Relaxed structures from a DFT study of Mg on Ge's site in GeO2 (P3121)

They can include metastable forms, forms that only their symmetry keeps from distorting, and reference structures, such as a clean host or a free molecule. Many lattices were held, and may come from another functional. Learned potentials proposed many of the starting structures, and made any amorphous part.

A supercell with the defect (41 Ge, 1 Mg and 84 O atoms, charge -2), relaxed in r2SCAN:
126
Lattice="-2.4936 4.3191 -11.3491 12.4682 -4.3191 0 -9.9746 -8.6383 0" pbc="T T T"
Ge -3.612 -6.253 -11.302
Ge -1.144 -1.893 -11.3
O -4.269 -4.677 -10.87
O -6.779 -0.403 -10.87
O 3.287 -0.386 -10.884
O 8.205 -0.111 -10.894
O -9.114 -4.707 -10.82
O 0.773 -4.733 -10.83
O -1.781 -0.367 -10.789
O 1.237 -7.352 -9.96
O -6.291 -2.994 -9.954
O 3.71 -2.98 -9.991
O 1.218 1.294 -10.011
O -3.838 -7.207 -9.854
O -1.268 -3.012 -9.948
O -3.867 1.376 -9.821
Ge -10.209 -4.375 -9.49
Ge -5.249 -4.315 -9.463
Ge -0.235 -4.328 -9.453
Ge 4.738 -4.292 -9.463
Ge 2.269 -0.007 -9.508
Ge 7.25 0.074 -9.511
Ge -2.856 0.082 -9.438
O -3.766 -1.371 -8.971
O 1.243 -1.331 -8.998
O 6.172 -1.228 -8.97
O -6.303 -5.614 -8.945
O -1.274 -5.634 -8.939
O 3.681 -5.589 -8.94
O -1.265 2.974 -8.937
O -4.247 -3.96 -8.063
O -9.233 -3.928 -8.087
O 0.772 -3.929 -8.068
O 5.756 -3.891 -8.095
O 3.237 0.392 -8.095
O -1.833 -8.224 -8
O -1.75 0.334 -8.049
Ge -6.117 -6.695 -7.576
Ge 3.846 -6.692 -7.584
Ge -3.605 -2.399 -7.58
Ge 1.392 -2.364 -7.589
Ge 6.421 -2.329 -7.644
Ge -1.137 1.889 -7.566
Ge -1.146 -6.697 -7.543
O -1.956 -2.657 -7.053
O -6.956 -2.595 -7.095
O 3.047 -2.605 -7.078
O 0.531 1.682 -7.06
O -4.476 -6.94 -7.032
O 0.516 -6.92 -7.038
O 8.031 -2.625 -7.034
O 0.549 -10.356 -6.17
O -6.965 -6.021 -6.191
O -1.975 -5.98 -6.165
O 3.023 -6.043 -6.173
O -4.452 -1.74 -6.181
O 0.536 -1.658 -6.231
O 5.572 -1.697 -6.222
Ge -8.615 -6.281 -5.671
Ge 6.353 -6.274 -5.691
Ge -3.628 -6.245 -5.664
Ge 1.362 -6.25 -5.653
Ge -1.11 -1.935 -5.695
Ge 3.922 -1.925 -5.714
Ge 8.866 -1.946 -5.657
O -4.273 -4.701 -5.164
O 5.74 -4.72 -5.179
O -1.755 -0.393 -5.179
O 3.3 -0.367 -5.205
O -1.702 -9.017 -5.144
O 3.237 -9.048 -5.146
O 0.761 -4.694 -5.145
O -8.754 -7.359 -4.295
O -3.766 -7.317 -4.278
O 1.204 -7.329 -4.275
O -6.341 -3.036 -4.327
O -1.256 -2.999 -4.317
O 3.752 -2.984 -4.326
O 8.685 -3.012 -4.276
Ge 2.229 -8.651 -3.762
Ge -2.719 -8.624 -3.77
Ge 9.697 -4.359 -3.78
Ge -5.28 -4.315 -3.773
Ge 4.757 -4.304 -3.784
Ge 2.265 -0.044 -3.816
Ge -0.211 -4.266 -3.727
O 1.297 -1.414 -3.372
O 1.197 -9.965 -3.261
O -6.3 -5.663 -3.301
O 8.654 -5.67 -3.305
O -1.249 -5.604 -3.266
O 3.699 -5.6 -3.268
O 6.229 -1.307 -3.263
O -6.725 -8.276 -2.414
O -1.721 -8.217 -2.389
O 3.228 -8.223 -2.384
O -4.318 -3.938 -2.379
O 0.859 -3.934 -2.392
O 5.798 -3.933 -2.421
O 10.713 -3.935 -2.415
Ge 1.325 -11.032 -1.857
Ge -6.119 -6.716 -1.909
Ge -1.108 -6.659 -1.874
Ge 3.841 -6.663 -1.874
Ge -3.49 -2.435 -1.914
Ge 6.4 -2.381 -1.878
Ge 1.443 -2.347 -1.855
O -1.866 -2.678 -1.532
O 3.175 -2.625 -1.504
O 3.003 -11.234 -1.401
O -4.461 -6.952 -1.396
O 5.499 -6.927 -1.396
O 8.055 -2.614 -1.369
O 0.539 -6.911 -1.35
O 8.056 -6.045 -0.562
O -4.4 -10.358 -0.481
O 0.511 -10.248 -0.515
O -6.958 -6.053 -0.519
O -1.976 -6.022 -0.493
O 3.011 -5.993 -0.483
O 0.801 -1.604 -0.479
Ge 6.417 -6.261 -0.051
Ge 3.884 -1.956 -0.052
Ge 3.855 -10.617 -0.002
Ge -3.632 -6.265 -0.005
Mg -1.044 -1.823 -0.01
